Relaxed surfaces of GaTi4N3 (P63/mmc)

Miller indices refer to the conventional cell with roughly a = 3.0 Å, c = 23.2 Å. A slab's termination, or an adsorbate's site, needn't be the most stable one. Unless it was free, the lattice is the bulk crystal's, which may come from another functional.

A (0001) slab with CO added as an adsorbate (CGa6N18OTi24), relaxed in RPBE with the first 39 atoms held:
50
Lattice="0 5.232 0 -4.531 2.616 0 0 0 35.8706" pbc="T T F"
Ga -1.51 0.872 6.063
Ga -3.021 3.488 6.063
Ga 0 3.488 6.063
Ti 0 0 8.31
Ti -1.51 2.616 8.31
Ti -3.021 5.232 8.31
N -3.021 1.744 9.455
N 0 1.744 9.455
N -1.51 4.36 9.455
Ti -1.51 0.872 10.676
Ti -3.021 3.488 10.676
Ti 0 3.488 10.676
N 0 0 11.946
N -1.51 2.616 11.946
N -3.021 5.232 11.946
Ti -3.021 1.744 13.217
Ti 0 1.744 13.217
Ti -1.51 4.36 13.217
N -1.51 0.872 14.438
N -3.021 3.488 14.438
N 0 3.488 14.438
Ti 0 0 15.578
Ti -1.51 2.616 15.578
Ti -3.021 5.232 15.578
Ga -3.021 1.744 17.793
Ga 0 1.744 17.793
Ga -1.51 4.36 17.793
Ti 0 0 20.008
Ti -1.51 2.616 20.008
Ti -3.021 5.232 20.008
N -1.51 0.872 21.148
N -3.021 3.488 21.148
N 0 3.488 21.148
Ti -3.021 1.744 22.369
Ti 0 1.744 22.369
Ti -1.51 4.36 22.369
N 0 0 23.639
N -1.51 2.616 23.639
N -3.021 5.232 23.639
Ti -3.022 3.483 24.904
Ti -0.026 3.473 24.866
Ti -1.515 6.105 24.904
N -0.001 1.761 26.13
N -1.496 4.351 26.13
N -3.03 6.97 26.113
Ti -3.061 5.278 27.271
Ti -4.511 7.79 27.272
Ti -1.403 2.678 27.355
C -0.083 3.44 28.602
O -3.499 6.7 28.926

A (0001) slab with CO added as an adsorbate (CGa6N18OTi24), relaxed in RPBE with the first 39 atoms held:
50
Lattice="0 5.232 0 -4.531 2.616 0 0 0 35.8706" pbc="T T F"
Ga -1.51 0.872 6.063
Ga -3.021 3.488 6.063
Ga 0 3.488 6.063
Ti 0 0 8.31
Ti -1.51 2.616 8.31
Ti -3.021 5.232 8.31
N -3.021 1.744 9.455
N 0 1.744 9.455
N -1.51 4.36 9.455
Ti -1.51 0.872 10.676
Ti -3.021 3.488 10.676
Ti 0 3.488 10.676
N 0 0 11.946
N -1.51 2.616 11.946
N -3.021 5.232 11.946
Ti -3.021 1.744 13.217
Ti 0 1.744 13.217
Ti -1.51 4.36 13.217
N -1.51 0.872 14.438
N -3.021 3.488 14.438
N 0 3.488 14.438
Ti 0 0 15.578
Ti -1.51 2.616 15.578
Ti -3.021 5.232 15.578
Ga -3.021 1.744 17.793
Ga 0 1.744 17.793
Ga -1.51 4.36 17.793
Ti 0 0 20.008
Ti -1.51 2.616 20.008
Ti -3.021 5.232 20.008
N -1.51 0.872 21.148
N -3.021 3.488 21.148
N 0 3.488 21.148
Ti -3.021 1.744 22.369
Ti 0 1.744 22.369
Ti -1.51 4.36 22.369
N 0 0 23.639
N -1.51 2.616 23.639
N -3.021 5.232 23.639
Ti -3.021 3.537 24.923
Ti -0.01 3.472 24.911
Ti -1.501 6.088 24.911
N -3.021 1.751 26.025
N -4.519 4.357 26.174
N -1.523 4.358 26.174
Ti -1.564 2.569 27.241
Ti -4.477 7.801 27.241
Ti -3.021 5.315 27.335
C -3.021 6.805 28.653
O -3.021 2.887 28.867
